Relaxed structures: F-43m NiMnSb(110) on Imma SiB3(110)

4 cells of NiMnSb(110) on 2 of SiB3(110), with [1-10] along [1-11]; the film is strained by +0.8% and −4.8% in the plane and +2.2% along its normal. The learned potential PET-MAD placed the film on the substrate, for up to three pairs of terminations. DFT then relaxed up to 6 Å on each side of the interface, with the rest of the substrate held and the rest of the film rigid, and the same atoms of each slab alone.

The interface (168 B, 24 Mn, 24 Ni, 24 Sb and 56 Si atoms), relaxed in r2SCAN+rVV10:
296
Lattice="3.0998 7.5344 0 -9.2995 7.5344 0 0 0 50.4" pbc="T T F"
B -6.198 9.463 7.187
B 0.001 9.463 7.187
B -6.984 8.062 7.421
B -5.364 8.089 7.415
B -0.784 8.062 7.421
B 0.835 8.089 7.415
Si 0.012 3.077 7.753
Si -3.088 10.611 7.753
B -1.625 2.044 8.019
B -4.725 9.579 8.019
B -7.658 9.529 8.051
B -1.458 9.529 8.051
B -6.159 7.028 8.537
B 0.041 7.028 8.537
B -3.079 2.974 8.56
Si -3.481 4.936 8.632
B -6.179 10.509 8.56
Si -6.581 12.47 8.632
Si -5.786 5.079 8.722
Si 0.414 5.079 8.722
B -7.592 7.958 9.033
B -4.708 8.004 9.001
B -1.392 7.958 9.033
B 1.492 8.004 9.001
Si -3.047 7.031 9.474
Si -6.146 14.565 9.474
B -2.102 2.023 9.752
B -7.148 9.528 9.781
B -0.948 9.528 9.781
B -5.202 9.558 9.752
B -6.15 8.051 10.063
B 0.049 8.051 10.063
B 0.035 4.181 10.532
B -3.065 11.715 10.532
B -0.953 2.708 10.838
B -4.053 10.243 10.838
B 0.981 2.669 10.864
B -2.119 10.204 10.864
Si -3.092 5.145 11.05
Si -6.192 12.679 11.05
B -4.777 4.216 11.608
B 1.422 4.216 11.608
B -1.384 4.279 11.551
B -4.484 11.814 11.551
Si -5.791 7.19 11.901
Si 0.409 7.19 11.901
B -0.013 1.797 12.074
B -6.178 5.193 12.055
B 0.021 5.193 12.055
B -3.113 9.331 12.074
Si -3.476 7.328 12.182
Si 2.724 7.328 12.182
B -1.419 2.771 12.545
B -4.519 10.306 12.545
B -7.912 10.252 12.581
B -1.712 10.252 12.581
Si -6.215 9.415 13.138
Si -0.016 9.415 13.138
B -5.237 4.289 13.292
B -0.963 4.322 13.27
B 0.963 4.289 13.292
B -4.062 11.857 13.27
B -0.016 2.831 13.618
B -3.116 10.366 13.618
B -3.116 6.473 13.984
B -6.215 14.008 13.984
B -4.062 4.982 14.333
B -2.137 5.015 14.31
B -7.162 12.517 14.333
B -5.237 12.55 14.31
Si -6.215 7.424 14.464
Si -0.016 7.424 14.464
B -7.912 6.587 15.021
B -1.712 6.587 15.021
B -4.519 6.533 15.057
B 1.681 6.533 15.057
Si -0.394 1.958 15.412
Si -3.494 9.492 15.412
B -3.116 7.5 15.526
B 3.084 7.5 15.526
B -3.084 4.119 15.552
B -6.184 11.654 15.552
Si -5.806 9.661 15.666
Si 0.394 9.661 15.666
B -1.681 5.086 16.021
B -4.781 12.621 16.021
B -4.488 5.032 16.057
B 1.712 5.032 16.057
Si 0.016 4.195 16.614
Si -3.084 11.73 16.614
B -2.137 6.637 16.746
B -5.237 14.171 16.746
B -4.062 6.604 16.768
B 2.137 6.604 16.768
B -3.084 5.146 17.094
B -6.184 12.68 17.094
B -6.184 8.788 17.46
B 0.016 8.788 17.46
B -7.162 7.33 17.787
B -5.237 7.297 17.809
B -0.963 7.33 17.787
B 0.963 7.297 17.809
Si 0.016 2.204 17.94
Si -3.084 9.739 17.94
B -4.781 8.848 18.534
B 1.419 8.848 18.534
B -7.587 8.902 18.497
B -1.388 8.902 18.497
Si -2.706 4.273 18.889
Si -5.806 11.807 18.889
B -6.215 6.434 19.028
B -0.016 6.434 19.028
B -6.184 9.815 19.002
B 0.016 9.815 19.002
Si -0.394 4.442 19.142
Si -3.494 11.976 19.142
B -4.812 7.347 19.533
B 1.388 7.347 19.533
B -7.619 7.401 19.497
B -1.419 7.401 19.497
Si -3.116 6.51 20.09
Si -6.215 14.044 20.09
B -5.237 8.919 20.244
B 0.963 8.919 20.244
B -7.162 8.952 20.222
B -0.963 8.952 20.222
B -6.215 7.461 20.57
B -0.016 7.461 20.57
B -0.016 3.568 20.936
B -3.116 11.103 20.936
B -0.963 2.077 21.285
B -8.337 9.645 21.262
B -4.062 9.612 21.285
B -2.137 9.645 21.262
Si -3.116 4.519 21.416
Si -6.215 12.053 21.416
B -1.419 3.628 22.009
B 1.388 3.682 21.973
B -4.519 11.163 22.009
B -1.712 11.217 21.973
Si -6.594 6.588 22.364
Si -0.394 6.588 22.364
B 0.016 1.214 22.504
B -0.016 4.595 22.478
B -3.084 8.749 22.504
B -3.116 12.13 22.478
Si -2.706 6.756 22.618
Si -5.806 14.291 22.618
B -1.388 2.127 23.009
B -7.881 9.716 22.973
B -4.488 9.662 23.009
B -1.681 9.716 22.973
Si -6.184 8.825 23.566
Si 0.016 8.825 23.566
B -0.963 3.699 23.72
B 0.963 3.732 23.698
B -4.062 11.233 23.72
B -2.137 11.267 23.698
B 0.016 2.241 24.046
B -3.084 9.776 24.046
B -3.084 5.883 24.412
B -6.184 13.418 24.412
B -4.062 4.425 24.738
B -7.162 11.96 24.738
B -2.137 4.392 24.761
B -5.237 11.927 24.761
Si -6.184 6.834 24.892
Si 0.016 6.834 24.892
B -4.488 5.997 25.449
B 1.712 5.997 25.449
B -1.686 5.952 25.497
B -4.79 13.478 25.497
Si -2.735 8.917 25.847
Si 0.373 1.364 25.858
B -3.092 6.928 25.95
B -3.127 3.546 25.984
B -6.231 11.067 25.972
B -6.197 14.449 25.958
Si -0.418 9.095 26.113
Si -6.616 9.086 26.151
B -4.537 4.514 26.434
B 1.656 4.497 26.438
B -1.727 4.458 26.503
B -4.832 11.976 26.492
Si -0.03 3.592 27.036
Si -3.128 11.128 26.996
B -2.162 6.04 27.211
B 2.116 6.047 27.176
B -4.083 6.08 27.165
B -5.274 13.55 27.204
B -3.155 4.558 27.514
B -6.26 12.044 27.515
B -0.028 8.246 27.918
B -6.265 8.254 27.991
B -5.253 6.795 28.217
B 0.948 6.78 28.218
B -7.221 6.737 28.257
B -0.986 6.759 28.277
Si -3.167 9.259 28.509
Si -0.017 1.762 28.556
B 1.403 8.35 28.949
B -4.843 8.336 29.046
B -1.454 8.347 29.015
B -7.678 8.257 29.088
Si -3.467 3.76 29.331
Si -6.626 11.237 29.338
B -6.192 5.821 29.383
B 0.009 9.317 29.427
B -0.001 5.87 29.482
B -6.264 9.223 29.605
Si -2.729 11.373 29.55
Si 0.339 3.873 29.914
B -4.767 6.787 29.896
B 1.431 6.836 29.918
B -7.625 6.678 29.971
B -1.442 6.825 30.004
Si -3.091 5.799 30.406
Si -6.224 13.298 30.456
B 0.868 8.345 30.63
B -0.88 8.431 30.67
B -7.12 8.141 30.781
B -5.314 8.275 30.808
B -6.176 6.609 30.945
B 0.003 6.928 30.946
Mn -4.588 11.032 31.399
Mn -2.217 2.286 32.234
Ni 1.569 7.19 32.249
Ni -0.007 3.429 32.257
Sb -1.972 10.018 32.339
Ni -5.761 5.019 32.402
Mn -0.818 5.67 32.492
Sb -8.69 8.585 32.493
Ni -4.173 8.858 32.494
Sb -7.202 12.265 32.68
Sb -3.588 6.445 32.817
Mn -6.107 7.501 32.831
Sb -1.453 3.73 34.523
Sb 0.106 7.514 34.538
Ni -0.512 9.897 34.499
Mn -2.663 8.522 34.612
Sb -5.356 9.445 34.647
Mn -8.091 10.423 34.602
Sb -3.853 13.101 34.594
Mn -6.51 14.263 34.579
Mn -4.281 4.665 34.665
Ni -2.032 6.124 34.695
Ni -7.505 8.046 34.703
Ni -5.971 11.82 34.725
Mn -2.278 1.965 36.678
Ni -0.159 3.337 36.706
Ni -5.573 5.194 36.733
Mn -0.708 5.731 36.73
Sb -3.432 6.565 36.744
Ni 1.397 7.111 36.708
Mn -6.136 7.586 36.728
Ni -4.008 8.974 36.733
Sb -1.865 10.314 36.702
Mn -4.596 11.367 36.749
Sb -8.869 8.464 36.756
Sb -7.331 12.235 36.768
Sb -1.494 3.785 38.83
Mn -4.206 4.727 38.83
Sb -6.918 5.668 38.83
Ni -2.075 6.139 38.83
Sb 0.056 7.552 38.83
Ni -7.5 8.023 38.83
Mn -2.656 8.494 38.83
Sb -5.368 9.436 38.83
Ni -0.525 9.907 38.83
Mn -8.081 10.377 38.83
Ni -5.95 11.79 38.83
Mn -6.531 14.145 38.83
Mn -2.268 1.901 40.95
Ni -0.137 3.314 40.95
Ni -5.562 5.198 40.95
Mn -0.719 5.668 40.95
Sb -3.431 6.61 40.95
Ni 1.413 7.081 40.95
Mn -6.143 7.552 40.95
Sb -8.856 8.494 40.95
Ni -4.012 8.965 40.95
Sb -1.881 10.377 40.95
Mn -4.593 11.319 40.95
Sb -7.306 12.261 40.95
Sb -1.494 3.785 43.07
Mn -4.206 4.727 43.07
Sb -6.918 5.668 43.07
Ni -2.075 6.139 43.07
Sb 0.056 7.552 43.07
Ni -7.5 8.023 43.07
Mn -2.656 8.494 43.07
Sb -5.368 9.436 43.07
Ni -0.525 9.907 43.07
Mn -8.081 10.377 43.07
Ni -5.95 11.79 43.07
Mn -6.531 14.145 43.07

The strained slab of F-43m NiMnSb(110) alone (24 Mn, 24 Ni and 24 Sb atoms), relaxed in r2SCAN+rVV10:
72
Lattice="3.0998 7.5344 0 -9.2995 7.5344 0 0 0 24" pbc="T T F"
Sb 0.144 1.092 6.619
Sb 1.694 4.859 6.619
Sb -3.731 6.742 6.619
Sb -2.181 10.51 6.619
Mn -2.582 2.138 6.791
Mn -1.032 5.905 6.791
Mn -6.457 7.788 6.791
Mn -4.907 11.556 6.791
Ni -0.447 3.509 6.858
Ni -5.872 5.393 6.858
Ni 1.103 7.277 6.858
Ni -4.322 9.16 6.858
Mn 0.866 3.123 8.832
Mn -4.558 5.006 8.832
Mn 2.416 6.89 8.832
Mn -3.008 8.774 8.832
Sb -1.857 3.988 8.85
Ni -2.436 6.392 8.854
Sb -0.307 7.755 8.85
Ni -7.861 8.276 8.854
Sb -5.732 9.639 8.85
Ni -0.886 10.159 8.854
Ni -6.311 12.043 8.854
Sb -4.182 13.406 8.85
Mn -2.626 2.176 10.944
Mn -1.076 5.944 10.944
Mn -6.501 7.827 10.944
Mn -4.951 11.594 10.944
Sb 0.092 1.148 10.957
Ni -0.5 3.554 10.955
Sb 1.642 4.915 10.957
Ni -5.924 5.438 10.955
Sb -3.783 6.799 10.957
Ni 1.05 7.322 10.955
Ni -4.375 9.205 10.955
Sb -2.233 10.566 10.957
Mn 0.872 3.066 13.06
Sb -1.841 4.008 13.06
Mn -4.553 4.949 13.06
Sb -7.265 5.891 13.06
Ni -2.422 6.362 13.06
Mn 2.422 6.833 13.06
Sb -0.291 7.775 13.06
Ni -7.846 8.246 13.06
Mn -3.003 8.717 13.06
Sb -5.715 9.658 13.06
Ni -0.872 10.129 13.06
Ni -6.296 12.013 13.06
Sb 0.097 1.182 15.18
Mn -2.615 2.124 15.18
Ni -0.484 3.537 15.18
Sb 1.647 4.949 15.18
Ni -5.909 5.42 15.18
Mn -1.066 5.891 15.18
Sb -3.778 6.833 15.18
Ni 1.066 7.304 15.18
Mn -6.49 7.775 15.18
Ni -4.359 9.188 15.18
Sb -2.228 10.6 15.18
Mn -4.94 11.542 15.18
Mn 0.872 3.066 17.299
Sb -1.841 4.008 17.299
Mn -4.553 4.949 17.299
Sb -7.265 5.891 17.299
Ni -2.422 6.362 17.299
Mn 2.422 6.833 17.299
Sb -0.291 7.775 17.299
Ni -7.846 8.246 17.299
Mn -3.003 8.717 17.299
Sb -5.715 9.658 17.299
Ni -0.872 10.129 17.299
Ni -6.296 12.013 17.299
